Relaxed structures from a DFT study of Sb on Al's site in GaAlAs2 (P-4m2)

They can include metastable forms and reference structures, such as a clean host or a free molecule. Learned potentials proposed many of the starting structures, and made any amorphous part.

A periodic cell (Al11As24Ga12Sb, charge +2), relaxed in r2SCAN:
48
Lattice="-4.0142 -8.0284 -5.6691 4.0142 -8.0284 5.6691 -8.0284 4.0142 5.6691" pbc="T T T"
Al -6.075 -6.025 -2.788
As -2.023 -12.042 -1.421
As -6.036 -8.041 -1.426
As -6.027 -3.999 -1.432
As -2.011 -8.143 -1.314
As -2.007 -3.904 -1.323
Ga -4.093 -8.016 0.049
Ga -8.048 -4.087 -0.039
Ga -4.086 -4.03 0.048
As -0.131 -14.049 1.311
As -7.895 -2.002 1.311
As -4.008 -10.042 1.419
As -0.014 -10.03 1.426
As -8.024 -6.034 1.425
As -4.017 -6.021 1.447
As -4.011 -2 1.413
As -0.024 -2.014 1.42
As 0.002 -6.025 1.458
Al -6.021 -10.029 2.816
Al -2.02 -10.02 2.836
Al -10.041 -6.066 2.791
Al -6.027 -6.015 2.841
Sb -10.034 -2.011 2.822
Al -2.02 -2.022 2.847
Al -2.011 -6.015 2.856
Al -5.969 -2.009 2.887
As -6.02 -12.037 4.215
As -6.022 -8.029 4.224
As -1.997 -8.029 4.245
As 1.99 -8.026 4.248
As -6.006 0.012 4.242
As -6.003 -4.022 4.251
As -2.011 -4.014 4.251
Ga -8.02 -7.957 5.616
Ga -4.024 -7.95 5.621
Ga -8.018 3.946 5.612
Ga -0.006 -8.022 5.676
Ga -7.953 -3.99 5.712
Ga -4.002 -4.004 5.678
Ga -0.012 -4.005 5.664
Ga -7.951 -0.029 5.714
Ga -4.015 -0.01 5.678
As -3.999 -6.009 7.092
As 0.005 -6.012 7.073
As -4.013 -2.007 7.09
Al -6.014 -5.974 8.459
Al -1.992 -6.022 8.494
Al -6 -2.006 8.511

A periodic cell (Al11As24Ga12Sb), relaxed in r2SCAN:
48
Lattice="-4.0142 -8.0284 -5.6691 4.0142 -8.0284 5.6691 -8.0284 4.0142 5.6691" pbc="T T T"
Al -5.963 -6.051 -2.845
As -5.984 -4.044 -1.47
As -1.982 -12.098 -1.403
As -6.034 -8.031 -1.411
As -2.07 -3.732 -1.29
As -2.103 -8.336 -1.248
Ga -8.012 -4.069 -0.107
Ga -4 -12.04 0.006
Ga -0.024 -8.065 0.014
Ga -0.008 -3.958 0.013
Ga -4.1 -8.078 0.095
Ga -4.073 -3.969 0.058
As -7.786 -1.984 1.112
As 0.046 -14.066 1.389
As 0.013 -10.049 1.448
As -8.048 -6.017 1.395
As -4.006 -6.011 1.423
As 0.026 -6.005 1.361
As -4.038 -10.076 1.492
As -3.996 -1.977 1.469
As 0.02 -1.995 1.466
Al -6.061 -10.057 2.845
Al -10.025 -6.114 2.847
Al -6.036 -6.006 2.799
Al -1.958 -5.975 2.784
Al -6.022 -1.987 2.812
Al -1.998 -10.027 2.853
Al -1.984 -2.005 2.862
Sb -9.802 -2.023 2.952
As -6.038 -12.081 4.208
As -6.03 -8.016 4.196
As -1.939 -7.969 4.178
As -6.067 -4.005 4.214
As -1.996 -4.012 4.246
As -6.069 0.021 4.217
As 2.039 -7.994 4.252
Ga -3.973 -7.948 5.527
Ga -4.036 -4.002 5.63
Ga -4.053 0.006 5.639
Ga -7.988 -8.015 5.671
Ga 0.028 -8.032 5.664
Ga -7.993 3.978 5.664
As -4.021 -6.016 7.043
As 0.04 -6.028 7.083
As -4.023 -2.003 7.056
Al -2.003 -6.031 8.447
Al -6.005 -5.94 8.486
Al -6.011 -2.01 8.491

A periodic cell (Al11As24Ga12Sb, charge -2), relaxed in r2SCAN:
48
Lattice="-4.0142 -8.0284 -5.6691 4.0142 -8.0284 5.6691 -8.0284 4.0142 5.6691" pbc="T T T"
Al -5.979 -6.09 -2.955
Al -2.014 -10.027 -2.785
As -6.011 -4.135 -1.507
As -2.043 -12.051 -1.418
As -6.027 -8.015 -1.404
As -1.986 -8.125 -1.293
As -2.018 -3.893 -1.271
Ga -8.073 -4.09 -0.132
Ga -8.023 -8.001 0.036
Ga -4.036 -8.014 0.039
Ga 0.024 -3.917 0.039
Ga -0.082 -12.129 0.071
Ga 0.016 -8.112 0.081
Ga -4.093 -3.957 0.062
As -7.219 -2.01 0.69
As -8.048 -5.988 1.447
As -4.025 -6 1.449
As 0.029 -5.995 1.361
As 0.067 -14.096 1.455
As -0.033 -10.105 1.494
As -4.035 -10.037 1.461
As 0.008 -1.956 1.494
As -4.065 -1.987 1.565
Al -1.952 -5.955 2.78
Al 1.975 -6.027 2.845
Al -6.051 -10.043 2.857
Al -2.04 -10.049 2.915
Al 1.971 -10.046 2.876
Al -6.038 -6.009 2.853
Al -2.004 -1.996 2.875
Sb -9.074 -1.979 2.954
Al -6.261 -1.995 2.984
As -6.115 -12.073 4.216
As -6.121 -8.021 4.233
As 1.942 -8.034 4.249
As -1.993 -7.934 4.163
As -6.018 -4.054 4.307
As -2.011 -4.007 4.269
As -6 0.066 4.297
Ga -4.064 -7.97 5.544
Ga -0.062 -8.067 5.704
Ga 3.929 -7.987 5.701
Ga -4.018 -4.042 5.706
Ga -0.016 -4.025 5.698
As -4.058 -6.064 7.108
As -0.042 -6.04 7.092
As -4.031 -2.011 7.099
Al -2.04 -6.033 8.494

A periodic cell (Al11As24Ga12Sb, charge -4), relaxed in r2SCAN:
48
Lattice="-4.0142 -8.0284 -5.6691 4.0142 -8.0284 5.6691 -8.0284 4.0142 5.6691" pbc="T T T"
Ga -4.078 -7.918 -5.559
Al -5.937 -5.971 -2.963
Al -1.997 -9.832 -2.817
As -1.993 -12.043 -1.576
As -6.101 -7.968 -1.503
As -1.984 -4.057 -1.538
As -6.003 -3.983 -1.519
As -2.325 -9.058 -0.499
Ga -3.954 -12.021 -0.053
Ga -3.945 -3.937 -0.132
Ga -0.062 -12.031 0.013
Ga -7.971 -3.946 -0.019
Ga -0.083 -3.909 -0.049
Ga -4.311 -8.073 0.159
As 0.001 -5.954 1.325
As -8.007 -1.917 1.322
As 0.117 -9.95 1.37
As -8.033 -6.003 1.382
As -4.048 -5.942 1.362
As -3.994 -1.982 1.385
As 0.016 -1.954 1.438
As 0.155 -13.958 1.472
As -4.198 -10.165 1.6
Al -1.97 -9.997 2.687
Al -1.989 -5.98 2.721
Al -6.038 -1.99 2.742
Al -6.025 -5.978 2.805
Al -1.984 -1.971 2.804
Al -6.158 -10.092 2.966
Sb -9.605 -3.143 3.317
As -1.96 -7.973 4.118
As -6.053 -7.982 4.219
As 2.043 -8.012 4.194
As -5.943 -3.977 4.206
As -1.962 -4 4.189
As -6.062 0.004 4.208
As -6.083 -12.085 4.34
Ga -8.106 -3.854 5.445
Ga -3.956 -8.002 5.563
Ga 0.03 -8.013 5.608
Ga -3.958 -4.03 5.616
Ga -4.044 0.022 5.638
As -3.991 -6.017 7.049
As -4.028 -2.026 7.042
As 0.001 -6.01 7.053
Al -6.046 -2.032 8.444
Al -5.988 -6.049 8.541
Al -2.006 -6 8.489

A periodic cell (Al11As24Ga12Sb, charge -3, atomic moments summing to 0.5 μB), relaxed in r2SCAN:
48
Lattice="-4.0142 -8.0284 -5.6691 4.0142 -8.0284 5.6691 -8.0284 4.0142 5.6691" pbc="T T T"
Al -5.927 -6.164 -2.939
Al -2.002 -9.97 -2.708
As -5.958 -4.201 -1.536
As -2.041 -12.035 -1.383
As -6.008 -8.045 -1.358
As -2.024 -7.924 -1.419
As -2.063 -3.873 -1.245
Ga -8.04 -4.233 -0.146
Ga -0.069 -8.083 0.028
Ga -0.008 -3.928 0.045
Ga -0.035 0.014 0.028
Ga -4.028 -12.054 0.069
Ga -0.063 -12.117 0.099
Ga -3.961 -8.07 0.054
Ga -4.098 -3.975 0.119
As -7.027 -2.206 0.513
As 0.016 -5.995 1.391
As 0.126 -14.122 1.459
As -4.024 -10.06 1.521
As -0.047 -10.067 1.498
As -8.051 -6.062 1.477
As -4.024 -6.033 1.483
As 0.044 -1.966 1.499
As -4.02 -1.97 1.573
Sb -9.036 -1.483 2.506
Al -1.957 -5.97 2.825
Al -6.251 -2.01 2.845
Al -6.048 -10.057 2.882
Al 1.982 -10.018 2.898
Al -6.026 -6.046 2.88
Al 1.975 -5.996 2.859
Al -1.966 -1.987 2.88
Al -2.033 -10.049 2.99
As -6.085 -12.115 4.214
As -2.056 -7.926 4.239
As -6.099 -8.054 4.288
As 1.965 -7.995 4.268
As -6.076 -4.024 4.263
As -2.004 -3.994 4.277
As -6.042 0.013 4.267
Ga -0.059 -8.059 5.686
Ga -4.043 -3.993 5.676
Ga -4.039 0.007 5.69
Ga -4.18 -8.105 5.82
As -0.009 -6.062 7.113
As -4.062 -5.99 7.091
As -4.035 -2.002 7.11
Al -2.046 -6.059 8.477

A periodic cell (Al11As24Ga12Sb, charge -1, atomic moments summing to 0.5 μB), relaxed in r2SCAN:
48
Lattice="-4.0142 -8.0284 -5.6691 4.0142 -8.0284 5.6691 -8.0284 4.0142 5.6691" pbc="T T T"
Al -5.924 -6.052 -2.941
Al -2.014 -10.091 -2.835
As -6.013 -4.067 -1.506
As -2.015 -12.082 -1.443
As -6.049 -8.016 -1.447
As -2.062 -8.298 -1.255
As -2.059 -3.748 -1.271
Ga -8.056 -4.077 -0.166
Ga -0.03 -16.01 0.025
Ga -0.027 -12.121 0.035
Ga -4.097 -8.06 0.036
Ga -0.004 -8.099 0.03
Ga -4.102 -3.966 0.036
Ga 0 -3.927 0.017
As -7.747 -1.987 1.009
As 0.001 -6.005 1.341
As -4.052 -10.065 1.443
As 0.005 -10.089 1.445
As -8.063 -5.996 1.377
As -4.032 -6.014 1.4
As 0.166 -14.074 1.467
As -4.041 -1.977 1.473
As 0.009 -1.965 1.46
Al -6.069 -10.048 2.818
Al -2.015 -10.039 2.828
Al -6.055 -6.013 2.787
Al -1.98 -5.986 2.764
Al 1.981 -6.023 2.802
Al -6.119 -1.986 2.834
Al -2.004 -2 2.834
Sb -9.239 -2.004 3.245
As -6.098 -12.069 4.186
As -6.087 -8.014 4.183
As -1.97 -7.979 4.157
As 1.999 -8 4.219
As -6.062 -4.027 4.21
As -2.014 -4.014 4.219
As -6.058 0.042 4.216
Ga -4.026 -7.945 5.49
Ga -4.041 -4.017 5.619
Ga -0.006 -4.026 5.647
Ga -4.049 0.019 5.629
Ga -0.003 -8.034 5.654
As -4.035 -6.031 7.033
As -4.043 -2.006 7.037
As 0.015 -6.026 7.07
Al -2.021 -6.022 8.442
Al -6.024 -5.969 8.483

A periodic cell (Al11As24Ga12Sb, charge +1, atomic moments summing to 0.5 μB), relaxed in r2SCAN:
48
Lattice="-4.0142 -8.0284 -5.6691 4.0142 -8.0284 5.6691 -8.0284 4.0142 5.6691" pbc="T T T"
Al -6.046 -6.033 -2.831
As -5.997 -4.02 -1.456
As -2.009 -12.054 -1.437
As -6.019 -8.032 -1.429
As -2.012 -8.22 -1.285
As -2.006 -3.82 -1.29
Ga -8.015 -4.074 -0.064
Ga -4.01 -12.038 -0.009
Ga -4.063 -4.001 0.045
Ga -4.07 -8.043 0.052
As -7.836 -2.005 1.249
As -0.122 -14.058 1.288
As -4.016 -10.056 1.439
As 0.005 -10.053 1.431
As -8.012 -6.027 1.411
As -3.998 -6.018 1.427
As 0.025 -6.016 1.423
As -3.995 -1.989 1.434
As 0.014 -1.986 1.438
Al -6.026 -10.04 2.826
Al -2.005 -10.027 2.832
Al -10.017 -6.065 2.809
Al -6.011 -6.014 2.824
Al -1.98 -6.003 2.823
Sb -9.991 -2.009 2.849
Al -1.99 -2.011 2.843
Al -5.975 -1.996 2.862
As -6.016 -12.053 4.215
As -6.017 -8.026 4.215
As -1.976 -8.011 4.213
As 2.004 -8.021 4.227
As -6.013 -4.017 4.236
As -1.997 -4.012 4.24
As -6.018 0.019 4.238
Ga -8.02 -7.983 5.617
Ga -3.995 -7.967 5.594
Ga 0.01 -8.029 5.662
Ga -7.971 -4.019 5.709
Ga -4.002 -4.01 5.658
Ga -7.969 0.014 5.714
Ga -4.011 -0.003 5.659
As -4.007 -6.018 7.072
As 0.002 -6.021 7.069
As -4.003 -2.006 7.073
Al -6.011 -5.977 8.471
Al -2.001 -6.024 8.476
Al -5.991 -2.006 8.501
Ga -4.005 -4.068 11.278

A periodic cell (Al11As24Ga12Sb), relaxed in r2SCAN:
48
Lattice="-4.0142 -8.0284 -5.6691 4.0142 -8.0284 5.6691 -8.0284 4.0142 5.6691" pbc="T T T"
Al -6.041 -6.045 -2.851
Al -2.007 -10.074 -2.828
As -6.004 -4.039 -1.465
As -2.031 -12.059 -1.432
As -6.046 -8.022 -1.409
As -2.06 -8.268 -1.248
As -2.053 -3.724 -1.239
Ga -8.017 -4.07 -0.076
Ga -0.001 -8.054 0.048
Ga -4.089 -8.053 0.075
Ga -4.087 -3.97 0.066
Ga 0 -3.945 0.059
As -7.8 -2.01 1.193
As -0.112 -14.061 1.303
As -0.015 -10.066 1.447
As -8.043 -6.02 1.416
As -4.024 -6.011 1.431
As 0.012 -6 1.397
As -4.052 -10.061 1.47
As -4.014 -1.973 1.475
As 0.005 -1.958 1.475
Al -6.062 -10.053 2.848
Al -2.025 -10.027 2.847
Al 1.981 -9.982 2.827
Al -6.038 -6.014 2.829
Al -1.984 -5.986 2.803
Al 2.007 -6.011 2.834
Sb -9.957 -1.984 2.896
Al -6.014 -1.986 2.858
Al -2.002 -1.999 2.867
As -6.045 -12.07 4.227
As -6.044 -8.026 4.222
As -1.983 -7.985 4.196
As 1.988 -7.998 4.232
As -6.058 -4.013 4.243
As -2.023 -4.012 4.249
As -6.07 0.026 4.251
Ga -8.05 -8.005 5.633
Ga -3.999 -7.981 5.58
Ga -0.007 -8.032 5.668
Ga -4.039 -4.019 5.66
Ga -0.015 -4.007 5.671
Ga -4.051 0.002 5.664
As -4.048 -6.032 7.074
As -0.025 -6.024 7.08
As -4.031 -2.009 7.074
Al -2.037 -6.027 8.475
Ga -4.031 -4.046 11.301

A periodic cell (Al11As24Ga12Sb), relaxed in r2SCAN:
48
Lattice="-4.0142 -8.0284 -5.6691 4.0142 -8.0284 5.6691 -8.0284 4.0142 5.6691" pbc="T T T"
Ga -4.007 -7.969 -5.608
Al -5.927 -6.044 -2.889
As -6.029 -4.046 -1.464
As -1.993 -12.078 -1.394
As -6.059 -8.026 -1.432
As -2.074 -8.277 -1.263
As -2.067 -3.789 -1.289
Ga -8.064 -4.087 -0.12
Ga -4.109 -3.995 0.048
Ga 0.007 -3.945 0.042
Ga 0.014 -12.118 0.073
Ga -4.12 -8.051 0.058
Ga 0.005 -8.096 0.057
As -7.847 -1.996 1.13
As -4.038 -10.063 1.448
As -8.054 -6.012 1.398
As -4.031 -6.02 1.428
As -0.013 -6.016 1.39
As -3.999 -1.985 1.444
As 0.191 -14.066 1.535
As 0.009 -10.077 1.463
As 0.011 -1.976 1.465
Al -6.055 -10.043 2.828
Al -2.013 -10.036 2.845
Al -10.032 -6.104 2.832
Al -6.054 -6.017 2.816
Al -1.997 -6.002 2.812
Al 1.986 -6.019 2.832
Al -6.026 -1.992 2.817
Al -1.995 -2.011 2.854
Sb -9.163 -2.02 3.407
As -6.081 -12.06 4.206
As -6.07 -8.018 4.208
As -1.98 -8.003 4.206
As -6.056 -4.019 4.224
As -2.013 -4.017 4.244
As -6.056 0.028 4.222
As 2.022 -7.998 4.262
Ga -4.032 -7.95 5.543
Ga -4.034 -4.001 5.644
Ga 0.007 -8.021 5.664
Ga -0.004 -4.029 5.668
Ga -4.05 0.006 5.65
As -4.018 -6.018 7.052
As 0.034 -6.028 7.091
As -4.043 -2.002 7.067
Al -2.003 -6.019 8.466
Al -6.005 -5.947 8.487

A periodic cell (Al11As24Ga12Sb, charge -2), relaxed in r2SCAN:
48
Lattice="-4.0142 -8.0284 -5.6691 4.0142 -8.0284 5.6691 -8.0284 4.0142 5.6691" pbc="T T T"
Al -1.997 -10.076 -2.793
Al -5.957 -6.017 -2.807
As -2.074 -4.085 -1.451
As -2.031 -12.091 -1.4
As -6.004 -8.024 -1.396
As -6.093 -4.07 -1.384
As -2.073 -8.215 -1.247
Ga -0.086 -3.943 -0.058
Ga -4.026 -12.042 0.045
Ga -0.019 -12.023 0.024
Ga -4.025 -3.918 -0.016
Ga -4.067 -8.009 0.125
Ga -0.027 -8.043 0.075
Ga -8.239 -4.013 0.16
As -7.157 -1.879 0.758
As -0.012 -14.076 1.356
As -8.036 -6.085 1.438
As 0.024 -5.95 1.37
As -4.027 -5.946 1.444
As 0.041 -2.003 1.433
As -4.045 -10.043 1.493
As -0.015 -10.046 1.48
As -3.921 -1.967 1.496
Sb -9.576 -2.608 2.299
Al -6.035 -5.989 2.835
Al 1.984 -6.037 2.836
Al -1.961 -5.942 2.772
Al -5.971 -1.921 2.84
Al -2.031 -10.058 2.926
Al 1.975 -10.088 2.925
Al -6.055 -10.032 2.866
Al -1.924 -1.986 2.866
As -6.078 -12.052 4.22
As -6.047 -7.993 4.244
As 1.959 -8.036 4.23
As -1.974 -7.921 4.156
As -6.089 -3.972 4.238
As -6.053 0.058 4.25
As -2.009 -3.993 4.268
Ga 3.963 -8.043 5.639
Ga -4.003 -7.864 5.612
Ga -0.024 -8.018 5.688
Ga -4.064 -3.983 5.659
Ga -4.028 -0.016 5.661
As -4.062 -5.956 7.107
As 0.024 -6.021 7.116
As -4.031 -2.005 7.09
Al -2.012 -6.002 8.47

A periodic cell (Al11As24Ga12Sb, charge -2), relaxed in r2SCAN:
48
Lattice="-4.0142 -8.0284 -5.6691 4.0142 -8.0284 5.6691 -8.0284 4.0142 5.6691" pbc="T T T"
Al -6.083 -6.1 -2.797
Al -1.968 -9.953 -2.734
As -1.987 -7.891 -1.479
As -1.901 -11.987 -1.412
As -5.949 -4.049 -1.436
As -5.994 -8.055 -1.345
As -1.947 -3.834 -1.256
Ga -3.917 -12.072 0.005
Ga -3.904 -8.07 0.006
Ga -8.01 -8.044 0.049
Ga -0.063 -8.026 -0.016
Ga -7.969 -4.055 -0.03
Ga -0.03 -0.138 -0.044
Ga -3.97 -3.998 0.064
Ga 0.069 -3.995 0.106
As -0.767 -14.156 0.894
As -7.871 -2.028 1.321
As -3.992 -10.072 1.446
As -0.018 -9.993 1.409
As -8.016 -6.018 1.439
As -3.972 -6.032 1.431
As 0.054 -6.029 1.438
As -3.987 -1.988 1.471
As 0.058 -1.999 1.493
Sb -10.364 -1.376 2.222
Al -5.999 -10.053 2.829
Al 1.961 -10.071 2.796
Al -1.978 -10.049 2.84
Al -5.98 -6.021 2.812
Al -1.956 -6.008 2.831
Al 2.029 -5.989 2.908
Al -5.996 -2.017 2.875
Al -1.968 -2.002 2.87
As 1.995 -8.081 4.17
As -5.938 -8.026 4.186
As -1.927 -8.023 4.218
As -6.011 -12.067 4.25
As -6.019 -4.033 4.26
As -1.961 -4.021 4.272
As -6.011 -0.004 4.274
Ga -3.926 -8.036 5.617
Ga 0.059 -8.027 5.682
Ga -3.998 -4.032 5.677
Ga -7.821 -8.027 5.775
As -4.049 -6.048 7.075
As -0.079 -6.039 7.129
As -4.013 -2.032 7.117
Al -2.073 -6.039 8.509

A periodic cell (Al23As48Ga24Sb, charge +2), relaxed in r2SCAN:
96
Lattice="8.0284 0 -11.3381 4.0142 12.0426 -5.6691 8.0284 4.0142 11.3381" pbc="T T T"
As 10.03 8.03 -12.771
As 10.018 12.029 -12.759
As 14.055 11.92 -12.655
Ga 12.031 8.041 -11.359
Ga 11.965 12.047 -11.288
As 7.9 2.005 -10.025
As 8.016 6.039 -9.924
As 12.058 6.041 -9.922
As 8.027 10.034 -9.92
As 12.046 10.025 -9.911
As 16.061 14.048 -9.896
Al 10.036 6.076 -8.559
Sb 10.03 2.015 -8.503
Al 10.028 10.029 -8.511
Al 14.051 10.042 -8.496
Al 14.052 14.049 -8.482
As 6.002 4.023 -7.087
As 6.016 8.027 -7.1
As 10.042 8.027 -7.086
As 14.054 8.031 -7.097
As 6.025 12.039 -7.112
As 10.05 12.04 -7.1
As 14.047 12.043 -7.086
As 10.044 4.143 -6.981
Ga 8.02 8.016 -5.692
Ga 12.058 8.031 -5.675
Ga 8.03 11.963 -5.721
Ga 12.048 12.032 -5.664
Ga 16.056 12.037 -5.673
Ga 7.951 4.006 -5.619
Ga 12.132 4.015 -5.611
As 4.009 2.005 -4.256
As 4.003 10.013 -4.252
As 8.041 10.014 -4.251
As 16.053 10.036 -4.255
As 12.051 14.049 -4.262
As 16.047 14.043 -4.255
As 8.026 2.006 -4.222
As 4.012 6.019 -4.25
As 8.034 6.029 -4.244
As 12.042 6.038 -4.237
As 12.047 10.027 -4.248
Al 6.021 9.977 -2.885
Al 18.057 10.048 -2.854
Al 5.998 2.007 -2.834
Al 6.015 6.025 -2.844
Al 10.037 6.016 -2.824
Al 14.064 6.021 -2.84
Al 10.049 10.024 -2.836
Al 14.054 10.039 -2.84
Al 10.101 14.049 -2.789
Al 18.047 14.043 -2.845
Al 14.051 14.05 -2.832
As 2.009 4.018 -1.447
As 6.036 4.017 -1.43
As 10.035 4.014 -1.415
As 14.037 4.017 -1.428
As 6.024 8.024 -1.415
As 10.041 8.026 -1.424
As 14.037 8.027 -1.431
As 10.055 12.031 -1.421
As 14.051 12.043 -1.429
Ga 4.012 4.095 -0.055
Ga 16.06 8.105 -0.056
Ga 8.032 4.023 0.006
Ga 12.039 4.006 0.006
Ga 8.04 8.022 -0.005
Ga 12.039 8.037 0.002
Ga 12.065 12.041 0.007
Ga 16.053 12.06 -0.017
Ga 8.114 12.037 0.058
As 4.139 2.009 1.319
As 8.035 6.025 1.42
As 12.039 6.022 1.409
As 8.027 10.015 1.431
As 12.04 10.037 1.421
As 12.043 14.047 1.418
Al 6.036 6.032 2.832
Al 10.037 6.023 2.837
Al 10.041 10.034 2.839
Al 14.039 10.039 2.83
Al 10.053 14.043 2.842
Al 14.049 14.038 2.819
Al 13.989 6.02 2.882
As 6.042 4.025 4.245
As 10.033 4.016 4.242
As 10.027 8.028 4.243
As 10.033 12.039 4.245
Ga 12.046 15.975 5.615
Ga 8.048 4.013 5.679
Ga 12.021 4.009 5.673
Ga 8.026 8.033 5.666
Ga 12.016 8.031 5.673
Ga 12.037 12.021 5.653
As 8.03 6.025 7.082
Al 10.033 6.021 8.484

A periodic cell (Al23As48Ga24Sb), relaxed in r2SCAN:
96
Lattice="8.0284 0 -11.3381 4.0142 12.0426 -5.6691 8.0284 4.0142 11.3381" pbc="T T T"
Al 10.033 6.028 -14.167
Al 10.051 10.042 -14.164
As 10.035 8.035 -12.753
As 10.042 12.05 -12.752
As 14.066 11.805 -12.57
Ga 8.027 8.034 -11.332
Ga 12.038 8.025 -11.332
Ga 8.033 12.043 -11.329
Ga 12.014 12.01 -11.279
As 7.735 2.022 -10.108
As 8.026 6.027 -9.909
As 12.033 6.018 -9.91
As 8.024 10.038 -9.909
As 12.034 10.003 -9.881
As 16.054 14.032 -9.918
Sb 10.016 1.983 -8.53
Al 6.022 6.024 -8.495
Al 10.031 6.069 -8.502
Al 6.021 10.042 -8.492
Al 10.031 10.03 -8.499
Al 14.056 10.025 -8.489
Al 14.053 14.044 -8.497
As 6.02 4.015 -7.084
As 6.023 8.032 -7.084
As 14.051 8.021 -7.076
As 10.027 8.054 -7.076
As 6.019 12.05 -7.078
As 10.055 12.037 -7.118
As 14.058 12.039 -7.088
As 10.049 4.201 -6.942
Ga 4.019 8.033 -5.658
Ga 8.025 8.035 -5.66
Ga 12.039 8.024 -5.664
Ga 8.059 12.018 -5.703
Ga 12.043 12.048 -5.679
Ga 16.066 12.041 -5.666
Ga 20.023 16.027 -5.716
Ga 4.022 4.013 -5.648
Ga 7.999 4.035 -5.626
Ga 12.09 4.028 -5.616
As 12.027 10.046 -4.263
As 4.019 2.005 -4.236
As 8.033 2.005 -4.24
As 4.012 6.026 -4.238
As 8.021 6.045 -4.224
As 12.06 6.038 -4.213
As 4.024 10.044 -4.239
As 8.029 10.045 -4.239
As 16.055 10.039 -4.243
As 12.104 14.045 -4.245
As 16.086 14.052 -4.246
Al 14.029 10.063 -2.862
Al 2.015 2.012 -2.823
Al 6.024 2.008 -2.835
Al 6.022 6.018 -2.832
Al 10.037 6.021 -2.824
Al 14.064 6.035 -2.817
Al 6.027 9.977 -2.825
Al 10.037 10.035 -2.832
Al 10.124 14.047 -2.814
Al 14.093 14.052 -2.827
As 14.017 3.992 -1.459
As 14.02 8.07 -1.456
As 2.003 4.022 -1.416
As 6.043 4.019 -1.445
As 10.031 4.01 -1.421
As 6.017 7.994 -1.406
As 10.027 8.031 -1.417
As 10.044 12.035 -1.409
As 14.055 12.047 -1.419
Ga 4.04 4.049 -0.038
Ga 8.029 4.007 0.006
Ga 12.036 4.015 -0.001
Ga 8.024 8.014 0.01
Ga 12.034 8.032 0.001
Ga 16.011 8.078 -0.048
Ga 12.055 12.04 0.01
Ga 8.078 11.988 0.067
As 4.27 2.017 1.281
As 7.999 6.009 1.43
As 11.972 6.021 1.42
As 12.048 10.032 1.43
As 12.046 14.046 1.431
As 8.06 9.989 1.475
Al 6.005 6.019 2.846
Al 9.993 6.017 2.845
Al 13.959 6.026 2.835
Al 10.027 14.025 2.823
Al 10.062 10.01 2.871
As 6.035 4.013 4.261
As 10.043 4.014 4.258
As 10.045 8.011 4.276
As 10.045 12.035 4.256
Ga 8.042 4.013 5.684
Ga 8.032 8.026 5.683
As 8.038 6.021 7.105

A periodic cell (Al23As48Ga24Sb, charge -1, atomic moments summing to 0.5 μB), relaxed in r2SCAN:
96
Lattice="8.0284 0 -11.3381 4.0142 12.0426 -5.6691 8.0284 4.0142 11.3381" pbc="T T T"
Al 10.051 10.038 -14.171
As 10.03 8.026 -12.767
As 10.023 12.057 -12.776
As 14.005 11.746 -12.589
Ga 12.043 8.027 -11.353
Ga 8.021 0.081 -11.283
Ga 8.028 3.933 -11.27
Ga 11.978 12.007 -11.301
As 8.025 6.016 -9.931
As 12.04 6.018 -9.935
As 8.021 10.033 -9.924
As 12.031 10.001 -9.897
As 16.045 14.045 -9.933
As 8.198 2.002 -9.799
Al 6.098 2.008 -8.568
Al 6.032 6.022 -8.502
Al 10.023 6.101 -8.532
Al 10.035 10.028 -8.516
Al 14.043 10.028 -8.489
Sb 10.849 2.005 -8.021
As 6.01 4.002 -7.108
As 6.016 8.033 -7.097
As 14.039 8.02 -7.085
As 10.04 8.068 -7.084
As 5.976 12.032 -7.121
As 10.074 12.027 -7.14
As 14.043 12.051 -7.096
As 9.998 4.3 -6.929
Ga 8.028 11.982 -5.798
Ga 4.024 4.004 -5.664
Ga 8.028 8.044 -5.681
Ga 12.04 8.036 -5.652
Ga 12.041 12.06 -5.66
Ga 16.052 12.051 -5.68
Ga 7.966 4.052 -5.638
Ga 12.05 4.076 -5.613
As 8.033 2.011 -4.265
As 4.014 6.025 -4.257
As 4.01 10.045 -4.265
As 16.041 10.043 -4.262
As 8.026 10.053 -4.261
As 16.078 14.056 -4.255
As 4.024 1.999 -4.245
As 8.024 6.062 -4.235
As 12.068 6.068 -4.183
As 12.038 10.048 -4.244
As 12.048 14.048 -4.213
Al 6.03 6.029 -2.853
Al 6.007 9.957 -2.862
Al 18.05 10.042 -2.858
Al 2.012 2.011 -2.841
Al 6.035 2.008 -2.845
Al 10.038 2.014 -2.841
Al 10.033 6.03 -2.82
Al 14.069 6.043 -2.792
Al 10.029 10.036 -2.835
Al 14.044 10.038 -2.831
Al 14.071 14.05 -2.848
As 6.064 4.035 -1.473
As 1.965 4.032 -1.449
As 10.033 4.015 -1.418
As 14.065 4.013 -1.418
As 6.028 7.99 -1.418
As 10.03 8.035 -1.412
As 14.075 8.049 -1.398
As 10.014 12.034 -1.423
As 14.045 12.049 -1.427
Ga 4.021 4.088 -0.132
Ga 8.03 3.995 0.013
Ga 12.053 4.025 -0.008
Ga 8.029 8.018 0.013
Ga 12.051 8.023 -0.001
Ga 12.028 12.027 -0.014
Ga 16.047 12.036 -0.006
Ga 8.036 11.972 0.052
As 4.27 2.014 1.072
As 8.031 6.009 1.425
As 12.054 6.022 1.428
As 12.049 10.028 1.427
As 12.025 14.046 1.395
As 8.052 9.984 1.488
Al 5.959 2.013 2.838
Al 6.017 6.019 2.828
Al 10.044 6.015 2.833
Al 14.027 14.045 2.812
Al 10.023 14.059 2.822
Al 10.061 10.015 2.865
As 10.033 4.009 4.244
As 10.03 12.049 4.237
As 5.999 4.028 4.252
As 10.043 8.011 4.265
Ga 8.017 4.026 5.654
Ga 12.038 4.01 5.658
Ga 8.022 8.022 5.67
Ga 12.032 12.052 5.662
As 8.025 6.021 7.098
